Relaxed crystal structures

KAuTe (Pmma), relaxed in r2SCAN:
{"group": "Pmma", "cell": {"a": 7.996, "b": 5.177, "c": 5.29}, "sites": [["K", "2f", 0.25, 0.5, 0.7804], ["Au", "2a", 0, 0, 0], ["Te", "2e", 0.25, 0, 0.3128]]}

NaAuTe (Pmma), relaxed in r2SCAN:
{"group": "Pmma", "cell": {"a": 8.236, "b": 4.709, "c": 4.69}, "sites": [["Na", "2f", 0.25, 0.5, 0.8194], ["Au", "2a", 0, 0, 0], ["Te", "2e", 0.25, 0, 0.3392]]}

NaAuSe (Pmma), relaxed in r2SCAN:
{"group": "Pmma", "cell": {"a": 8.033, "b": 4.439, "c": 4.378}, "sites": [["Na", "2f", 0.25, 0.5, 0.7724], ["Au", "2a", 0, 0, 0], ["Se", "2e", 0.25, 0, 0.313]]}

KAuSe (Pmma), relaxed in r2SCAN:
{"group": "Pmma", "cell": {"a": 5.765, "b": 4.605, "c": 6.73}, "sites": [["K", "2f", 0.25, 0.5, 0.6849], ["Au", "2a", 0, 0, 0], ["Se", "2e", 0.25, 0, 0.2965]]}

KAuPo (Pmma), relaxed in PBEsol:
{"group": "Pmma", "cell": {"a": 7.966, "b": 5.394, "c": 5.04}, "sites": [["K", "2f", 0.25, 0.5, 0.8273], ["Au", "2a", 0, 0, 0], ["Po", "2e", 0.25, 0, 0.3572]]}

KAuS (Pmma), relaxed in r2SCAN:
{"group": "Pmma", "cell": {"a": 5.974, "b": 4.502, "c": 6.225}, "sites": [["K", "2f", 0.25, 0.5, 0.6697], ["Au", "2a", 0, 0, 0], ["S", "2e", 0.25, 0, 0.2871]]}
